Relaxed structures: R-3m PdCoO2(0001) on Fm-3m K2Te(110)

20 cells of PdCoO2(0001) on 3 of K2Te(110), with [01-10] along [1-1-2]; the film is strained by +2.1% and +0.0% in the plane and −0.2% along its normal. The learned potential PET-MAD placed the film on the substrate, for up to three pairs of terminations. DFT then relaxed up to 6 Å on each side of the interface, with the rest of the substrate held and the rest of the film rigid, and the same atoms of each slab alone.

The interface (40 Co, 42 K, 80 O, 40 Pd and 21 Te atoms), relaxed in r2SCAN+rVV10:
223
Lattice="5.7496 8.1311 0 -11.4991 8.1311 0 0 0 43.2" pbc="T T F"
K -8.629 6.262 6.875
K -2.879 6.262 6.875
K 2.871 6.262 6.875
Te -5.755 8.13 6.945
Te -0.005 8.13 6.945
Te 5.744 8.13 6.945
K -8.63 9.998 6.879
K -2.88 9.998 6.879
K 2.869 9.998 6.879
Te -2.881 4.066 9.616
Te 2.869 4.066 9.616
Te -2.881 12.197 9.616
K -0.003 2.044 9.711
K -5.753 6.087 9.714
K -0.003 6.087 9.714
K -5.752 10.175 9.711
K -0.003 10.175 9.711
K -5.753 14.218 9.714
Te 0 0 12.539
K -2.875 2.033 12.539
K -8.624 6.098 12.539
K -2.875 6.098 12.539
K 2.875 6.098 12.539
Te -5.75 8.131 12.539
Te 0 8.131 12.539
K -8.624 10.164 12.539
K -2.875 10.164 12.539
K 0 2.033 15.414
Te -2.875 4.066 15.414
Te 2.875 4.066 15.414
K -5.75 6.098 15.414
K 0 6.098 15.414
K -5.75 10.164 15.414
K 0 10.164 15.414
Te -2.875 12.197 15.414
K -5.75 14.229 15.414
Te 0 0 18.288
K -2.875 2.033 18.288
K -8.624 6.098 18.288
K -2.875 6.098 18.288
K 2.875 6.098 18.288
Te -5.75 8.131 18.288
Te 0 8.131 18.288
K -8.624 10.164 18.288
K -2.875 10.164 18.288
Te -2.83 4.114 21.043
K 0.04 6.097 21.143
Te -8.631 12.152 21.089
Te -2.899 12.177 21.074
K -0.013 2.025 21.223
K -5.753 6.042 21.228
K -5.746 10.133 21.233
K 0.043 10.224 21.193
K -5.796 14.199 21.229
K 2.668 5.998 23.942
K -2.647 6.094 23.941
K -8.602 10.034 23.946
K -2.822 10.2 23.946
K -2.825 2.339 23.975
K -3.013 14.136 23.963
Te -5.651 7.769 24.425
Te 5.517 8.154 24.402
Te 0.177 8.435 24.423
Pd 0.448 1.399 26.524
Pd -6.453 6.328 26.512
Pd 1.02 7.125 26.535
Pd -3.964 7.519 26.518
Pd -8.772 7.94 26.518
Pd 3.709 8.322 26.49
Pd -6.218 9.125 26.549
Pd 1.223 9.851 26.511
Pd -5.551 14.851 26.532
Pd -1.778 3.134 26.61
Pd 0.786 4.268 26.572
Pd -4.17 4.596 26.557
Pd 3.407 5.454 26.635
Pd -1.479 5.852 26.603
Pd -1.308 8.691 26.55
Pd -3.684 10.353 26.636
Pd -8.453 10.863 26.644
Pd -0.988 11.593 26.567
Pd -5.866 11.992 26.586
Pd -3.304 13.094 26.628
O 0.452 1.434 28.612
O 0.72 4.248 28.647
O -4.163 4.648 28.635
O -6.488 6.25 28.606
O 1.021 7.061 28.616
O -3.864 7.493 28.612
O -8.772 7.905 28.645
O 3.575 8.313 28.599
O -1.332 8.719 28.621
O -6.201 9.156 28.625
O 1.305 9.957 28.603
O -1.02 11.559 28.64
O -5.59 14.784 28.614
O -1.872 3.024 28.659
O 3.305 5.467 28.677
O -1.589 5.867 28.663
O -3.59 10.348 28.678
O -8.48 10.748 28.687
O -5.902 11.968 28.651
O -3.305 13.192 28.678
Co -0.232 2.895 29.586
Co 2.348 4.12 29.605
Co -2.542 4.522 29.592
Co 0.055 5.744 29.587
Co -4.838 6.145 29.562
Co 2.637 6.967 29.578
Co -2.255 7.367 29.582
Co -7.142 7.772 29.57
Co 5.223 8.184 29.552
Co 0.337 8.587 29.555
Co -4.553 8.991 29.577
Co -9.439 9.399 29.59
Co 2.921 9.807 29.567
Co -1.964 10.211 29.59
Co -6.849 10.618 29.602
Co 0.63 11.429 29.571
Co -4.262 11.841 29.604
Co -1.669 13.06 29.588
Co -6.553 13.471 29.592
Co -3.973 14.69 29.589
O -1.19 1.536 30.522
O 1.393 2.768 30.542
O -3.494 3.167 30.533
O -0.903 4.395 30.54
O -5.783 4.799 30.528
O 1.684 5.622 30.541
O -3.214 6.021 30.532
O -8.082 6.433 30.535
O 4.28 6.85 30.525
O -0.61 7.249 30.527
O -5.504 7.64 30.519
O -10.404 8.055 30.526
O 1.961 8.463 30.519
O -2.924 8.86 30.535
O -7.801 9.259 30.539
O -0.32 10.075 30.523
O -5.214 10.483 30.54
O -2.623 11.711 30.545
O -7.513 12.125 30.547
O -4.928 13.34 30.542
Pd -1.193 1.546 32.528
Pd 1.395 2.765 32.528
Pd -3.493 3.172 32.528
Pd -0.905 4.391 32.528
Pd -5.793 4.798 32.528
Pd 1.682 5.611 32.528
Pd -3.205 6.018 32.528
Pd -8.092 6.424 32.528
Pd 4.269 6.831 32.528
Pd -0.618 7.237 32.528
Pd -5.505 7.644 32.528
Pd -10.392 8.05 32.528
Pd 1.969 8.457 32.528
Pd -2.918 8.864 32.528
Pd -7.805 9.27 32.528
Pd -0.33 10.083 32.528
Pd -5.218 10.49 32.528
Pd -2.63 11.71 32.528
Pd -7.517 12.116 32.528
Pd -4.93 13.336 32.528
O -1.196 1.544 34.493
O 1.391 2.764 34.493
O -3.496 3.17 34.493
O -0.909 4.39 34.493
O -5.796 4.796 34.493
O 1.679 5.61 34.493
O -3.208 6.016 34.493
O -8.095 6.423 34.493
O 4.266 6.829 34.493
O -0.621 7.236 34.493
O -5.508 7.642 34.493
O -10.395 8.049 34.493
O 1.966 8.455 34.493
O -2.921 8.862 34.493
O -7.808 9.269 34.493
O -0.334 10.082 34.493
O -5.221 10.488 34.493
O -2.633 11.708 34.493
O -7.521 12.114 34.493
O -4.933 13.334 34.493
Co 0.438 1.417 35.466
Co -1.862 3.044 35.466
Co 0.726 4.263 35.466
Co -4.161 4.67 35.466
Co 3.313 5.483 35.466
Co -1.574 5.889 35.466
Co -6.461 6.296 35.466
Co 1.013 7.109 35.466
Co -3.874 7.516 35.466
Co -8.761 7.922 35.466
Co 3.601 8.329 35.466
Co -1.287 8.735 35.466
Co -6.174 9.142 35.466
Co 1.301 9.955 35.466
Co -3.586 10.362 35.466
Co -8.474 10.768 35.466
Co -0.999 11.581 35.466
Co -5.886 11.988 35.466
Co -3.299 13.207 35.466
Co -5.599 14.834 35.466
O -0.229 2.913 36.32
O 2.358 4.133 36.32
O -2.529 4.54 36.32
O 0.058 5.759 36.32
O -4.829 6.166 36.32
O 2.646 6.979 36.32
O -2.241 7.385 36.32
O -7.129 7.792 36.32
O 5.233 8.199 36.32
O 0.346 8.605 36.32
O -4.541 9.012 36.32
O -9.428 9.418 36.32
O 2.933 9.825 36.32
O -1.954 10.231 36.32
O -6.841 10.638 36.32
O 0.633 11.451 36.32
O -4.254 11.857 36.32
O -1.667 13.077 36.32
O -6.554 13.484 36.32
O -3.966 14.703 36.32

The strained slab of R-3m PdCoO2(0001) alone (40 Co, 80 O and 40 Pd atoms), relaxed in r2SCAN+rVV10:
160
Lattice="5.7496 8.1311 0 -11.4991 8.1311 0 0 0 23.04" pbc="T T F"
Pd 0.443 1.413 6.659
Pd -1.857 3.039 6.66
Pd 0.731 4.258 6.659
Pd -4.156 4.665 6.66
Pd 3.318 5.478 6.66
Pd -1.569 5.885 6.659
Pd -6.456 6.291 6.659
Pd 1.018 7.104 6.66
Pd -3.869 7.511 6.66
Pd -8.756 7.917 6.659
Pd 3.606 8.324 6.66
Pd -1.282 8.73 6.66
Pd -6.169 9.137 6.66
Pd 1.306 9.95 6.659
Pd -3.582 10.357 6.66
Pd -8.469 10.763 6.659
Pd -0.994 11.576 6.66
Pd -5.881 11.983 6.66
Pd -3.294 13.203 6.66
Pd -5.594 14.829 6.66
O 0.433 1.398 8.693
O -1.868 3.024 8.693
O 0.719 4.243 8.693
O -4.168 4.65 8.693
O 3.307 5.463 8.693
O -1.58 5.869 8.693
O -6.468 6.276 8.693
O 1.007 7.089 8.693
O -3.88 7.496 8.693
O -8.767 7.902 8.693
O 3.594 8.308 8.694
O -1.293 8.716 8.693
O -6.18 9.122 8.694
O 1.294 9.935 8.693
O -3.592 10.342 8.693
O -8.48 10.748 8.693
O -1.005 11.561 8.693
O -5.893 11.968 8.693
O -3.305 13.187 8.694
O -5.605 14.814 8.694
Co -0.234 2.894 9.639
Co 2.353 4.114 9.639
Co -2.534 4.521 9.639
Co 0.053 5.74 9.639
Co -4.834 6.147 9.639
Co 2.64 6.96 9.639
Co -2.246 7.367 9.639
Co -7.134 7.773 9.639
Co 5.228 8.181 9.639
Co 0.341 8.586 9.639
Co -4.546 8.993 9.639
Co -9.433 9.399 9.639
Co 2.928 9.806 9.639
Co -1.959 10.213 9.639
Co -6.846 10.619 9.639
Co 0.629 11.433 9.639
Co -4.259 11.839 9.639
Co -1.671 13.059 9.639
Co -6.559 13.465 9.639
Co -3.971 14.685 9.639
O -1.188 1.546 10.59
O 1.4 2.766 10.59
O -3.487 3.172 10.59
O -0.9 4.392 10.59
O -5.787 4.799 10.59
O 1.687 5.612 10.59
O -3.2 6.018 10.59
O -8.087 6.424 10.59
O 4.274 6.832 10.59
O -0.613 7.238 10.59
O -5.5 7.645 10.59
O -10.387 8.051 10.59
O 1.975 8.457 10.59
O -2.913 8.864 10.59
O -7.799 9.271 10.59
O -0.325 10.084 10.59
O -5.213 10.49 10.59
O -2.625 11.71 10.59
O -7.513 12.116 10.59
O -4.924 13.336 10.59
Pd -1.19 1.545 12.589
Pd 1.397 2.764 12.589
Pd -3.49 3.171 12.589
Pd -0.903 4.391 12.589
Pd -5.79 4.797 12.589
Pd 1.685 5.61 12.589
Pd -3.202 6.017 12.589
Pd -8.09 6.423 12.589
Pd 4.272 6.83 12.589
Pd -0.615 7.236 12.589
Pd -5.502 7.643 12.589
Pd -10.389 8.05 12.589
Pd 1.972 8.456 12.589
Pd -2.915 8.863 12.589
Pd -7.802 9.269 12.589
Pd -0.328 10.082 12.589
Pd -5.215 10.489 12.589
Pd -2.627 11.709 12.589
Pd -7.515 12.115 12.589
Pd -4.927 13.335 12.589
O -1.193 1.543 14.554
O 1.394 2.763 14.554
O -3.493 3.169 14.554
O -0.906 4.389 14.554
O -5.793 4.795 14.554
O 1.682 5.609 14.554
O -3.206 6.015 14.554
O -8.093 6.422 14.554
O 4.269 6.828 14.554
O -0.618 7.235 14.554
O -5.505 7.641 14.554
O -10.393 8.048 14.554
O 1.969 8.454 14.554
O -2.918 8.861 14.554
O -7.805 9.268 14.554
O -0.331 10.081 14.554
O -5.218 10.487 14.554
O -2.631 11.707 14.554
O -7.518 12.113 14.554
O -4.93 13.333 14.554
Co 0.441 1.416 15.527
Co -1.859 3.043 15.527
Co 0.729 4.262 15.527
Co -4.159 4.669 15.527
Co 3.316 5.482 15.527
Co -1.571 5.888 15.527
Co -6.458 6.295 15.527
Co 1.016 7.108 15.527
Co -3.871 7.515 15.527
Co -8.758 7.921 15.527
Co 3.603 8.328 15.527
Co -1.284 8.734 15.527
Co -6.171 9.141 15.527
Co 1.303 9.954 15.527
Co -3.584 10.361 15.527
Co -8.471 10.767 15.527
Co -0.996 11.58 15.527
Co -5.884 11.987 15.527
Co -3.296 13.206 15.527
Co -5.596 14.833 15.527
O -0.226 2.912 16.381
O 2.361 4.132 16.381
O -2.526 4.539 16.381
O 0.061 5.758 16.381
O -4.826 6.165 16.381
O 2.648 6.978 16.381
O -2.239 7.384 16.381
O -7.126 7.791 16.381
O 5.236 8.198 16.381
O 0.349 8.604 16.381
O -4.538 9.011 16.381
O -9.426 9.417 16.381
O 2.936 9.824 16.381
O -1.951 10.23 16.381
O -6.838 10.637 16.381
O 0.636 11.45 16.381
O -4.251 11.857 16.381
O -1.664 13.076 16.381
O -6.551 13.483 16.381
O -3.964 14.702 16.381

The interface (40 Co, 42 K, 80 O, 40 Pd and 21 Te atoms), relaxed in r2SCAN+rVV10:
223
Lattice="5.7496 8.1311 0 -11.4991 8.1311 0 0 0 43.2" pbc="T T F"
K -8.629 6.262 7.084
K -2.879 6.262 7.084
K 2.871 6.262 7.084
K -8.63 9.998 7.088
K -2.88 9.998 7.088
K 2.869 9.998 7.088
Te -5.755 8.13 7.154
Te -0.005 8.13 7.154
Te 5.744 8.13 7.154
Te -2.881 4.066 9.825
Te 2.869 4.066 9.825
Te -2.881 12.197 9.825
K -0.003 2.044 9.92
K -5.753 6.087 9.922
K -0.003 6.087 9.922
K -5.752 10.175 9.92
K -0.003 10.175 9.92
K -5.753 14.218 9.922
Te 0 0 12.748
K -2.875 2.033 12.748
K -8.624 6.098 12.748
K -2.875 6.098 12.748
K 2.875 6.098 12.748
Te -5.75 8.131 12.748
Te 0 8.131 12.748
K -8.624 10.164 12.748
K -2.875 10.164 12.748
K 0 2.033 15.622
Te -2.875 4.066 15.622
Te 2.875 4.066 15.622
K -5.75 6.098 15.622
K 0 6.098 15.622
K -5.75 10.164 15.622
K 0 10.164 15.622
Te -2.875 12.197 15.622
K -5.75 14.229 15.622
Te 0 0 18.497
K -2.875 2.033 18.497
K -8.624 6.098 18.497
K -2.875 6.098 18.497
K 2.875 6.098 18.497
Te -5.75 8.131 18.497
Te 0 8.131 18.497
K -8.624 10.164 18.497
K -2.875 10.164 18.497
Te -2.831 4.209 21.232
Te -2.935 12.042 21.242
Te -8.601 12.191 21.226
K -5.842 5.952 21.333
K -5.708 14.156 21.336
K -0.009 2.129 21.369
K 0.094 6.104 21.434
K -5.827 10.121 21.393
K 0.066 10.283 21.366
Te 0.013 0.037 24.206
Te -6.352 7.807 24.185
Te 0.544 8.364 24.197
K -2.733 2.751 24.265
K 3.15 5.737 24.253
K -2.825 6.222 24.292
K -3.064 10.032 24.329
K -8.55 10.501 24.281
K -3.037 13.452 24.31
O -6.649 7.732 26.246
O 0.19 2.833 26.334
O 2.77 4.059 26.323
O -2.123 4.461 26.325
O 0.477 5.676 26.339
O -4.39 6.09 26.347
O 5.668 8.125 26.269
O 0.728 8.501 26.253
O -4.104 8.919 26.348
O -1.536 10.156 26.344
O -6.434 10.567 26.313
O 1.07 11.371 26.318
O -3.826 11.783 26.302
O -1.256 12.995 26.315
O -6.148 13.407 26.316
O 3.059 6.913 26.365
O -1.83 7.303 26.361
O -9.011 9.327 26.364
O 3.36 9.734 26.371
O -3.55 14.648 26.358
Co -5.361 4.736 27.245
Co -0.764 1.511 27.273
Co 1.814 2.704 27.276
Co -3.072 3.107 27.29
Co -0.473 4.327 27.252
Co 2.097 5.553 27.28
Co -2.778 5.949 27.302
Co -7.665 6.341 27.255
Co 4.686 6.744 27.267
Co -0.208 7.146 27.274
Co -5.038 7.582 27.279
Co -9.932 7.991 27.288
Co 2.418 8.393 27.276
Co -2.481 8.805 27.294
Co -7.367 9.24 27.261
Co 0.09 10.047 27.251
Co -4.791 10.433 27.253
Co -2.2 11.653 27.265
Co -7.086 12.057 27.257
Co -4.511 13.281 27.261
O 0.869 1.356 28.225
O -1.423 2.978 28.228
O 1.152 4.201 28.221
O -3.74 4.603 28.228
O 3.75 5.426 28.224
O -1.133 5.821 28.232
O -6.028 6.236 28.207
O 1.434 7.053 28.221
O -3.442 7.452 28.245
O -8.308 7.86 28.219
O 4.03 8.266 28.225
O -0.84 8.677 28.222
O -5.735 9.086 28.212
O 1.718 9.886 28.216
O -3.16 10.313 28.222
O -8.036 10.701 28.222
O -0.558 11.517 28.213
O -5.454 11.928 28.208
O -2.86 13.163 28.215
O -5.173 14.775 28.217
Pd 0.87 1.353 30.201
Pd -1.425 2.973 30.203
Pd 1.156 4.198 30.199
Pd -3.735 4.602 30.202
Pd 3.751 5.424 30.201
Pd -1.137 5.826 30.206
Pd -6.03 6.23 30.192
Pd 1.441 7.045 30.199
Pd -3.448 7.452 30.211
Pd -8.326 7.858 30.198
Pd 4.023 8.264 30.201
Pd -0.854 8.674 30.199
Pd -5.74 9.083 30.195
Pd 1.726 9.887 30.197
Pd -3.158 10.303 30.198
Pd -8.037 10.697 30.2
Pd -0.563 11.511 30.196
Pd -5.454 11.925 30.192
Pd -2.86 13.155 30.197
Pd -5.171 14.768 30.197
O 0.869 1.351 32.201
O -1.431 2.977 32.201
O 1.156 4.197 32.201
O -3.731 4.603 32.201
O 3.743 5.417 32.201
O -1.144 5.823 32.201
O -6.031 6.23 32.201
O 1.443 7.043 32.201
O -3.444 7.449 32.201
O -8.331 7.856 32.201
O 4.031 8.262 32.201
O -0.856 8.669 32.201
O -5.744 9.075 32.201
O 1.731 9.889 32.201
O -3.156 10.295 32.201
O -8.043 10.702 32.201
O -0.569 11.515 32.201
O -5.456 11.921 32.201
O -2.869 13.141 32.201
O -5.169 14.767 32.201
Co 0.202 2.849 33.144
Co 2.789 4.069 33.144
Co -2.098 4.475 33.144
Co 0.49 5.695 33.144
Co -4.397 6.102 33.144
Co 3.077 6.915 33.144
Co -1.81 7.321 33.144
Co -6.697 7.728 33.144
Co 5.664 8.134 33.144
Co 0.777 8.541 33.144
Co -4.11 8.947 33.144
Co -8.997 9.354 33.144
Co 3.365 9.761 33.144
Co -1.523 10.167 33.144
Co -6.41 10.574 33.144
Co 1.065 11.387 33.144
Co -3.822 11.793 33.144
Co -1.235 13.013 33.144
Co -6.122 13.42 33.144
Co -3.535 14.639 33.144
O -0.751 1.501 34.072
O 1.836 2.721 34.072
O -3.051 3.127 34.072
O -0.464 4.347 34.072
O -5.351 4.754 34.072
O 2.124 5.567 34.072
O -2.764 5.973 34.072
O -7.651 6.38 34.072
O 4.711 6.786 34.072
O -0.176 7.193 34.072
O -5.063 7.599 34.072
O -9.951 8.006 34.072
O 2.411 8.413 34.072
O -2.476 8.819 34.072
O -7.363 9.226 34.072
O 0.111 10.039 34.072
O -4.776 10.445 34.072
O -2.189 11.665 34.072
O -7.076 12.072 34.072
O -4.488 13.291 34.072
Pd -0.743 1.507 36.129
Pd 1.844 2.727 36.129
Pd -3.043 3.133 36.129
Pd -0.455 4.353 36.129
Pd -5.343 4.759 36.129
Pd 2.132 5.572 36.129
Pd -2.755 5.979 36.129
Pd -7.642 6.386 36.129
Pd 4.719 6.792 36.129
Pd -0.168 7.199 36.129
Pd -5.055 7.605 36.129
Pd -9.942 8.012 36.129
Pd 2.419 8.418 36.129
Pd -2.468 8.825 36.129
Pd -7.355 9.232 36.129
Pd 0.12 10.045 36.129
Pd -4.768 10.451 36.129
Pd -2.18 11.671 36.129
Pd -7.067 12.077 36.129
Pd -4.48 13.297 36.129

The strained slab of R-3m PdCoO2(0001) alone (40 Co, 80 O and 40 Pd atoms), relaxed in r2SCAN+rVV10:
160
Lattice="5.7496 8.1311 0 -11.4991 8.1311 0 0 0 23.04" pbc="T T F"
O 0.196 2.837 6.636
O 2.783 4.057 6.636
O -2.104 4.463 6.636
O 0.483 5.683 6.637
O -4.404 6.089 6.637
O 3.071 6.903 6.636
O -1.816 7.309 6.636
O -6.703 7.716 6.636
O 5.658 8.122 6.636
O 0.771 8.529 6.636
O -4.116 8.935 6.636
O -9.004 9.342 6.637
O 3.359 9.748 6.637
O -1.529 10.155 6.637
O -6.416 10.561 6.637
O 1.058 11.374 6.636
O -3.829 11.781 6.636
O -1.241 13.001 6.637
O -6.129 13.407 6.636
O -3.541 14.627 6.637
Co -0.759 1.486 7.505
Co 1.828 2.706 7.505
Co -3.059 3.112 7.505
Co -0.472 4.332 7.505
Co -5.359 4.738 7.505
Co 2.116 5.552 7.505
Co -2.771 5.958 7.504
Co -7.658 6.365 7.505
Co 4.703 6.771 7.505
Co -0.184 7.178 7.505
Co -5.071 7.585 7.504
Co -9.959 7.99 7.504
Co 2.403 8.398 7.504
Co -2.484 8.804 7.504
Co -7.371 9.21 7.505
Co 0.103 10.024 7.505
Co -4.784 10.43 7.505
Co -2.197 11.65 7.505
Co -7.084 12.056 7.504
Co -4.497 13.276 7.504
O 0.876 1.358 8.477
O -1.425 2.984 8.477
O 1.162 4.204 8.477
O -3.725 4.611 8.477
O 3.75 5.423 8.477
O -1.137 5.83 8.477
O -6.024 6.236 8.477
O 1.45 7.05 8.477
O -3.437 7.456 8.477
O -8.325 7.863 8.477
O 4.037 8.269 8.477
O -0.85 8.676 8.477
O -5.737 9.082 8.477
O 1.738 9.895 8.477
O -3.149 10.302 8.477
O -8.037 10.708 8.477
O -0.563 11.521 8.477
O -5.45 11.928 8.477
O -2.862 13.148 8.477
O -5.162 14.774 8.477
Pd 0.872 1.354 10.455
Pd -1.428 2.98 10.455
Pd 1.16 4.2 10.455
Pd -3.727 4.606 10.455
Pd 3.747 5.419 10.455
Pd -1.14 5.826 10.455
Pd -6.027 6.232 10.455
Pd 1.447 7.046 10.455
Pd -3.44 7.452 10.455
Pd -8.327 7.859 10.455
Pd 4.035 8.265 10.455
Pd -0.853 8.672 10.455
Pd -5.74 9.078 10.455
Pd 1.735 9.892 10.455
Pd -3.152 10.298 10.455
Pd -8.04 10.705 10.455
Pd -0.565 11.518 10.455
Pd -5.452 11.924 10.455
Pd -2.865 13.144 10.455
Pd -5.165 14.77 10.455
O 0.87 1.351 12.454
O -1.429 2.977 12.454
O 1.158 4.197 12.454
O -3.729 4.603 12.454
O 3.745 5.416 12.454
O -1.142 5.823 12.454
O -6.029 6.23 12.454
O 1.445 7.043 12.454
O -3.442 7.449 12.454
O -8.329 7.856 12.454
O 4.033 8.262 12.454
O -0.855 8.669 12.454
O -5.742 9.075 12.454
O 1.733 9.889 12.454
O -3.154 10.295 12.454
O -8.042 10.702 12.454
O -0.567 11.515 12.454
O -5.454 11.921 12.454
O -2.867 13.141 12.454
O -5.167 14.767 12.454
Co 0.204 2.849 13.398
Co 2.791 4.069 13.398
Co -2.096 4.475 13.398
Co 0.492 5.695 13.398
Co -4.396 6.101 13.398
Co 3.079 6.915 13.398
Co -1.808 7.321 13.398
Co -6.695 7.728 13.398
Co 5.666 8.134 13.398
Co 0.779 8.541 13.398
Co -4.108 8.947 13.398
Co -8.995 9.354 13.398
Co 3.366 9.761 13.398
Co -1.521 10.167 13.398
Co -6.408 10.574 13.398
Co 1.067 11.387 13.398
Co -3.821 11.793 13.398
Co -1.233 13.013 13.398
Co -6.121 13.419 13.398
Co -3.533 14.639 13.398
O -0.749 1.501 14.325
O 1.838 2.721 14.325
O -3.049 3.127 14.325
O -0.462 4.347 14.325
O -5.349 4.753 14.325
O 2.125 5.567 14.325
O -2.762 5.973 14.325
O -7.649 6.38 14.325
O 4.713 6.786 14.325
O -0.174 7.193 14.325
O -5.062 7.599 14.325
O -9.949 8.006 14.325
O 2.413 8.413 14.325
O -2.474 8.819 14.325
O -7.361 9.226 14.325
O 0.113 10.039 14.325
O -4.774 10.445 14.325
O -2.187 11.665 14.325
O -7.074 12.072 14.325
O -4.487 13.291 14.325
Pd -0.741 1.507 16.383
Pd 1.846 2.727 16.383
Pd -3.041 3.133 16.383
Pd -0.454 4.353 16.383
Pd -5.341 4.759 16.383
Pd 2.134 5.572 16.383
Pd -2.753 5.979 16.383
Pd -7.641 6.386 16.383
Pd 4.721 6.792 16.383
Pd -0.166 7.199 16.383
Pd -5.053 7.605 16.383
Pd -9.94 8.012 16.383
Pd 2.421 8.418 16.383
Pd -2.466 8.825 16.383
Pd -7.353 9.231 16.383
Pd 0.121 10.045 16.383
Pd -4.766 10.451 16.383
Pd -2.179 11.671 16.383
Pd -7.066 12.077 16.383
Pd -4.478 13.297 16.383
